Relaxed crystal structures

YTa2N4 (Cmcm), relaxed in r2SCAN:
{"group": "Cmcm", "cell": {"a": 3.115, "b": 10.164, "c": 10.323}, "sites": [["Y", "4c", 0, 0.1166, 0.25], ["Ta", "8f", 0, 0.3711, 0.068], ["N", "4a", 0, 0, 0], ["N", "4c", 0, 0.4437, 0.25], ["N", "8f", 0, 0.2681, 0.6119]]}

CsTaN2 (I-42d), relaxed in r2SCAN:
{"group": "I-42d", "cell": {"a": 6.212, "c": 8.834}, "sites": [["Cs", "4a", 0, 0, 0], ["Ta", "4b", 0, 0, 0.5], ["N", "8d", 0.4514, 0.25, 0.125]]}

Ba2TaN3 (C2/c), relaxed in r2SCAN:
{"group": "C2/c", "cell": {"a": 6.171, "b": 11.853, "c": 13.303, "beta": 91.19}, "sites": [["Ba", "8f", 0.2435, 0.1141, 0.4238], ["Ba", "8f", 0.2495, 0.1977, 0.859], ["Ta", "8f", 0.2403, 0.4972, 0.3336], ["N", "4e", 0, 0.0072, 0.25], ["N", "4e", 0, 0.5599, 0.25], ["N", "8f", 0.1911, 0.3428, 0.3713], ["N", "8f", 0.2255, 0.0903, 0.0503]]}

Y3NTe3 (P21/c), relaxed in r2SCAN:
{"group": "P2_1/c", "cell": {"a": 8.122, "b": 11.986, "c": 8.667, "beta": 108.63}, "sites": [["Y", "4e", 0.1027, 0.0246, 0.3632], ["Y", "4e", 0.2673, 0.7089, 0.1521], ["Y", "4e", 0.3373, 0.0876, 0.7951], ["N", "4e", 0.173, 0.5348, 0.1233], ["Te", "4e", 0.0062, 0.2327, 0.6886], ["Te", "4e", 0.2783, 0.5211, 0.5882], ["Te", "4e", 0.4524, 0.1938, 0.5188]]}

ThTaN3 (Pnma), relaxed in r2SCAN:
{"group": "Pnma", "cell": {"a": 5.739, "b": 8.043, "c": 5.675}, "sites": [["Th", "4c", 0.0405, 0.25, 0.4945], ["Ta", "4a", 0, 0, 0], ["N", "4c", 0.4753, 0.25, 0.59], ["N", "8d", 0.202, 0.547, 0.7039]]}

Sr2TaN3 (C2/c), relaxed in r2SCAN:
{"group": "C2/c", "cell": {"a": 6.014, "b": 11.276, "c": 12.593, "beta": 92.23}, "sites": [["Sr", "8f", 0.2309, 0.116, 0.4234], ["Sr", "8f", 0.2445, 0.2013, 0.8594], ["Ta", "8f", 0.2347, 0.4982, 0.3364], ["N", "4e", 0, 0.5822, 0.25], ["N", "4e", 0, 0.9999, 0.25], ["N", "8f", 0.1714, 0.3373, 0.3745], ["N", "8f", 0.2117, 0.0934, 0.0411]]}

YWN3 (C2/c), relaxed in r2SCAN:
{"group": "C2/c", "cell": {"a": 10.997, "b": 9.484, "c": 6.237, "beta": 111.24}, "sites": [["Y", "4e", 0, 0.0893, 0.25], ["Y", "4e", 0, 0.7059, 0.25], ["W", "8f", 0.2091, 0.4093, 0.2321], ["N", "8f", 0.1112, 0.1097, 0.6535], ["N", "8f", 0.133, 0.2417, 0.154], ["N", "8f", 0.143, 0.5011, 0.4436]]}

YMoN3 (C2/c), relaxed in r2SCAN:
{"group": "C2/c", "cell": {"a": 10.927, "b": 9.396, "c": 6.2, "beta": 110.74}, "sites": [["Y", "4e", 0, 0.0872, 0.25], ["Y", "4e", 0, 0.6981, 0.25], ["Mo", "8f", 0.2097, 0.4078, 0.2358], ["N", "8f", 0.1107, 0.1116, 0.6523], ["N", "8f", 0.1344, 0.2415, 0.1517], ["N", "8f", 0.1417, 0.4952, 0.4529]]}

NaTaN2 (R-3m), relaxed in r2SCAN:
{"group": "R-3m", "cell": {"a": 3.121, "c": 16.905}, "sites": [["Na", "3a", 0, 0, 0], ["Ta", "3b", 0, 0, 0.5], ["N", "6c", 0, 0, 0.231]]}

LaTaN3 (P21/c), relaxed in r2SCAN:
{"group": "P2_1/c", "cell": {"a": 7.078, "b": 5.73, "c": 8.297, "beta": 125.66}, "sites": [["La", "4e", 0.2395, 0.2458, 0.1222], ["Ta", "4e", 0.2282, 0.7238, 0.3587], ["N", "4e", 0.0596, 0.0338, 0.2883], ["N", "4e", 0.27, 0.7384, 0.637], ["N", "4e", 0.4209, 0.1, 0.9617]]}

YTaN3 (P21/c), relaxed in r2SCAN:
{"group": "P2_1/c", "cell": {"a": 6.871, "b": 5.654, "c": 8.14, "beta": 126.63}, "sites": [["Y", "4e", 0.2569, 0.2304, 0.1361], ["Ta", "4e", 0.2241, 0.7274, 0.3517], ["N", "4e", 0.081, 0.0507, 0.3251], ["N", "4e", 0.2772, 0.6959, 0.6448], ["N", "4e", 0.4142, 0.1023, 0.9583]]}

Zn2TaN3 (Cmc21), relaxed in r2SCAN:
{"group": "Cmc2_1", "cell": {"a": 9.798, "b": 5.733, "c": 5.376}, "sites": [["Zn", "8b", 0.1721, 0.1616, 0], ["Ta", "4a", 0, 0.3298, 0.4902], ["N", "4a", 0, 0.3462, 0.8588], ["N", "8b", 0.1596, 0.1699, 0.3776]]}

LiTaN2 (R-3m), relaxed in r2SCAN:
{"group": "R-3m", "cell": {"a": 3.083, "c": 15.174}, "sites": [["Li", "3a", 0, 0, 0], ["Ta", "3b", 0, 0, 0.5], ["N", "6c", 0, 0, 0.2392]]}

Y3NTe3 (P21/c), relaxed in r2SCANh:
{"group": "P2_1/c", "cell": {"a": 8.113, "b": 11.968, "c": 8.662, "beta": 108.57}, "sites": [["Y", "4e", 0.1033, 0.0247, 0.3639], ["Y", "4e", 0.2677, 0.7086, 0.1525], ["Y", "4e", 0.3363, 0.0878, 0.7954], ["N", "4e", 0.1728, 0.5347, 0.1236], ["Te", "4e", 0.0055, 0.2329, 0.6876], ["Te", "4e", 0.2795, 0.5211, 0.5893], ["Te", "4e", 0.4523, 0.1936, 0.5188]]}
